Relaxed crystal structures

TaMo2N4 (P-3m1), relaxed in r2SCAN:
{"group": "P-3m1", "cell": {"a": 2.916, "c": 10.642}, "sites": [["Ta", "1a", 0, 0, 0], ["N", "2d", "1/3", "2/3", 0.1338], ["Mo", "2d", "2/3", "1/3", 0.2694], ["N", "2d", "1/3", "2/3", 0.3707]]}

TaMo2N4 (P63/mmc), relaxed in r2SCAN:
{"group": "P6_3/mmc", "cell": {"a": 2.906, "c": 21.436}, "sites": [["Ta", "2c", "1/3", "2/3", 0.25], ["Mo", "4f", "1/3", "2/3", 0.115], ["N", "4f", "1/3", "2/3", 0.6841], ["N", "4f", "1/3", "2/3", 0.5638]]}

TaMoSi2N5 (P3m1), relaxed in r2SCAN:
{"group": "P3m1", "cell": {"a": 2.912, "c": 13.159}, "sites": [["N", "1c", "2/3", "1/3", 0], ["Si", "1b", "1/3", "2/3", 0.0354], ["N", "1b", "1/3", "2/3", 0.1682], ["Mo", "1a", 0, 0, 0.262], ["N", "1b", "1/3", "2/3", 0.3654], ["Ta", "1a", 0, 0, 0.4782], ["N", "1b", "1/3", "2/3", 0.5754], ["Si", "1b", "1/3", "2/3", 0.7071], ["N", "1a", 0, 0, 0.7466]]}

TaMoSi2N5 (R3m), relaxed in r2SCAN:
{"group": "R3m", "cell": {"a": 2.91, "c": 38.945}, "sites": [["N", "3a", 0, 0, 0], ["Si", "3a", 0, 0, 0.3454], ["N", "3a", 0, 0, 0.3907], ["Mo", "3a", 0, 0, 0.0893], ["N", "3a", 0, 0, 0.4574], ["Ta", "3a", 0, 0, 0.1624], ["N", "3a", 0, 0, 0.5286], ["Si", "3a", 0, 0, 0.573], ["N", "3a", 0, 0, 0.2531]]}

TaMoSi2N5 (P-6m2), relaxed in r2SCAN:
{"group": "P-6m2", "cell": {"a": 2.912, "c": 26.101}, "sites": [["Mo", "1a", 0, 0, 0], ["N", "2h", "1/3", "2/3", 0.053], ["Ta", "2g", 0, 0, 0.1092], ["N", "2h", "1/3", "2/3", 0.158], ["Si", "2h", "1/3", "2/3", 0.2247], ["N", "2g", 0, 0, 0.2441], ["N", "2i", "2/3", "1/3", 0.3675], ["Si", "2g", 0, 0, 0.3859], ["N", "2g", 0, 0, 0.4526], ["Mo", "1d", "1/3", "2/3", 0.5]]}

Ge2TaMoN5 (P-6m2), relaxed in r2SCAN:
{"group": "P-6m2", "cell": {"a": 2.992, "c": 26.525}, "sites": [["Mo", "1a", 0, 0, 0], ["N", "2h", "1/3", "2/3", 0.0521], ["Ta", "2g", 0, 0, 0.1063], ["N", "2h", "1/3", "2/3", 0.1529], ["Ge", "2h", "1/3", "2/3", 0.223], ["N", "2g", 0, 0, 0.2462], ["N", "2i", "2/3", "1/3", 0.3621], ["Ge", "2g", 0, 0, 0.3843], ["N", "2g", 0, 0, 0.4543], ["Mo", "1d", "1/3", "2/3", 0.5]]}

Ti2Ta2Mo3Si2N10 (R3m), relaxed in r2SCAN:
{"group": "R3m", "cell": {"a": 2.895, "c": 81.308}, "sites": [["Mo", "3a", 0, 0, 0], ["Ti", "3a", 0, 0, 0.0341], ["Ti", "3a", 0, 0, 0.9659], ["Mo", "3a", 0, 0, 0.0681], ["Mo", "3a", 0, 0, 0.9319], ["Ta", "3a", 0, 0, 0.1033], ["Ta", "3a", 0, 0, 0.8967], ["N", "3a", 0, 0, 0.1467], ["N", "3a", 0, 0, 0.8533], ["N", "3a", 0, 0, 0.3499], ["N", "3a", 0, 0, 0.3168], ["N", "3a", 0, 0, 0.3847], ["N", "3a", 0, 0, 0.282], ["N", "3a", 0, 0, 0.4182], ["N", "3a", 0, 0, 0.2485], ["N", "3a", 0, 0, 0.4524], ["N", "3a", 0, 0, 0.2143], ["Si", "3a", 0, 0, 0.4738], ["Si", "3a", 0, 0, 0.1928]]}

Mg2Ta2Mo3Si2N10 (R3m), relaxed in r2SCAN:
{"group": "R3m", "cell": {"a": 2.919, "c": 79.394}, "sites": [["Mo", "3a", 0, 0, 0.3333], ["N", "3a", 0, 0, 0.0162], ["N", "3a", 0, 0, 0.9837], ["Mg", "3a", 0, 0, 0.6997], ["Mg", "3a", 0, 0, 0.6335], ["N", "3a", 0, 0, 0.3833], ["N", "3a", 0, 0, 0.2833], ["Mo", "3a", 0, 0, 0.0662], ["Mo", "3a", 0, 0, 0.9338], ["N", "3a", 0, 0, 0.4167], ["N", "3a", 0, 0, 0.25], ["Ta", "3a", 0, 0, 0.102], ["Ta", "3a", 0, 0, 0.8979], ["N", "3a", 0, 0, 0.4513], ["N", "3a", 0, 0, 0.2153], ["Si", "3a", 0, 0, 0.4733], ["Si", "3a", 0, 0, 0.1933], ["N", "3a", 0, 0, 0.1462], ["N", "3a", 0, 0, 0.8537]]}

Mg3Ta2Mo2Si2N10 (P-3m1), relaxed in r2SCAN:
{"group": "P-3m1", "cell": {"a": 2.946, "c": 25.849}, "sites": [["Mg", "1a", 0, 0, 0], ["N", "2d", "1/3", "2/3", 0.0518], ["Mo", "2d", "2/3", "1/3", 0.1014], ["N", "2d", "1/3", "2/3", 0.1509], ["Mg", "2c", 0, 0, 0.2032], ["N", "2d", "2/3", "1/3", 0.2546], ["Ta", "2d", "1/3", "2/3", 0.305], ["N", "2d", "2/3", "1/3", 0.354], ["Si", "2d", "2/3", "1/3", 0.4215], ["N", "2d", "1/3", "2/3", 0.4403]]}

Mg3Ta2Mo2Si2N10 (P-3m1), no spin, relaxed in r2SCAN:
{"group": "P-3m1", "cell": {"a": 2.946, "c": 25.84}, "sites": [["Mg", "1a", 0, 0, 0], ["N", "2d", "1/3", "2/3", 0.0518], ["Mo", "2d", "2/3", "1/3", 0.1014], ["N", "2d", "1/3", "2/3", 0.1508], ["Mg", "2c", 0, 0, 0.2036], ["N", "2d", "2/3", "1/3", 0.2546], ["Ta", "2d", "1/3", "2/3", 0.305], ["N", "2d", "2/3", "1/3", 0.3538], ["Si", "2d", "2/3", "1/3", 0.4214], ["N", "2d", "1/3", "2/3", 0.4403]]}

Li2Ta2Mo3Si2N10 (R3m), relaxed in PBEsol:
{"group": "R3m", "cell": {"a": 2.899, "c": 79.419}, "sites": [["Mo", "3a", 0, 0, 0.3333], ["N", "3a", 0, 0, 0.0152], ["N", "3a", 0, 0, 0.9847], ["Li", "3a", 0, 0, 0.6986], ["Li", "3a", 0, 0, 0.6346], ["N", "3a", 0, 0, 0.3836], ["N", "3a", 0, 0, 0.283], ["Mo", "3a", 0, 0, 0.0653], ["Mo", "3a", 0, 0, 0.9346], ["N", "3a", 0, 0, 0.416], ["N", "3a", 0, 0, 0.2506], ["Ta", "3a", 0, 0, 0.101], ["Ta", "3a", 0, 0, 0.8989], ["N", "3a", 0, 0, 0.4504], ["N", "3a", 0, 0, 0.2162], ["Si", "3a", 0, 0, 0.4724], ["Si", "3a", 0, 0, 0.1942], ["N", "3a", 0, 0, 0.1456], ["N", "3a", 0, 0, 0.8544]]}

Mg2Ta3Mo2Si2N10 (R3m), relaxed in r2SCAN:
{"group": "R3m", "cell": {"a": 2.935, "c": 79.378}, "sites": [["Mo", "3a", 0, 0, 0.3333], ["N", "3a", 0, 0, 0.0163], ["N", "3a", 0, 0, 0.9839], ["Mg", "3a", 0, 0, 0.6993], ["Mg", "3a", 0, 0, 0.6331], ["N", "3a", 0, 0, 0.3834], ["N", "3a", 0, 0, 0.2834], ["Mo", "3a", 0, 0, 0.0661], ["Ta", "3a", 0, 0, 0.9335], ["N", "3a", 0, 0, 0.4165], ["N", "3a", 0, 0, 0.2488], ["Ta", "3a", 0, 0, 0.1018], ["Ta", "3a", 0, 0, 0.8975], ["N", "3a", 0, 0, 0.4511], ["N", "3a", 0, 0, 0.2149], ["Si", "3a", 0, 0, 0.4731], ["Si", "3a", 0, 0, 0.1929], ["N", "3a", 0, 0, 0.146], ["N", "3a", 0, 0, 0.8534]]}

Mg2Ta2Mo3Si2N10 (P3m1), relaxed in r2SCAN:
{"group": "P3m1", "cell": {"a": 2.915, "c": 26.585}, "sites": [["N", "1c", "2/3", "1/3", 0], ["Si", "1b", "1/3", "2/3", 0.0176], ["N", "1b", "1/3", "2/3", 0.0833], ["Mo", "1a", 0, 0, 0.1298], ["N", "1b", "1/3", "2/3", 0.1784], ["Mg", "1c", "2/3", "1/3", 0.2281], ["N", "1a", 0, 0, 0.2793], ["Mo", "1b", "1/3", "2/3", 0.3276], ["N", "1a", 0, 0, 0.3763], ["Mg", "1c", "2/3", "1/3", 0.426], ["N", "1b", "1/3", "2/3", 0.4771], ["Mo", "1a", 0, 0, 0.525], ["N", "1b", "1/3", "2/3", 0.5781], ["Ta", "1a", 0, 0, 0.6325], ["N", "1b", "1/3", "2/3", 0.6853], ["Ta", "1a", 0, 0, 0.741], ["N", "1b", "1/3", "2/3", 0.7889], ["Si", "1b", "1/3", "2/3", 0.8543], ["N", "1a", 0, 0, 0.8736]]}

Mg2Ta2Mo3Si2N10 (C2/m), relaxed in r2SCAN:
{"group": "C2/m", "cell": {"a": 5.11, "b": 8.85, "c": 25.869, "beta": 93.77}, "sites": [["Mg", "4g", 0, 0.3333, 0], ["Mg", "8j", 0.0679, 0.3333, 0.2038], ["Ta", "4i", 0.2976, 0, 0.8981], ["Ta", "8j", 0.1997, 0.1658, 0.1019], ["Mo", "2a", 0, 0, 0], ["Mo", "4i", 0.0671, 0, 0.2011], ["Mo", "4i", 0.4361, 0, 0.3072], ["Mo", "8j", 0.0645, 0.1668, 0.6928], ["Si", "4i", 0.1926, 0, 0.5778], ["Si", "8j", 0.1927, 0.3333, 0.5778], ["N", "4i", 0.1468, 0, 0.4404], ["N", "4i", 0.2151, 0, 0.6452], ["N", "4i", 0.2454, 0, 0.7424], ["N", "4i", 0.3511, 0, 0.0502], ["N", "4i", 0.3895, 0, 0.1544], ["N", "8j", 0.1176, 0.169, 0.8456], ["N", "8j", 0.1468, 0.3333, 0.4404], ["N", "8j", 0.1504, 0.1672, 0.9498], ["N", "8j", 0.2151, 0.3333, 0.6452], ["N", "8j", 0.2485, 0.3343, 0.7424]]}
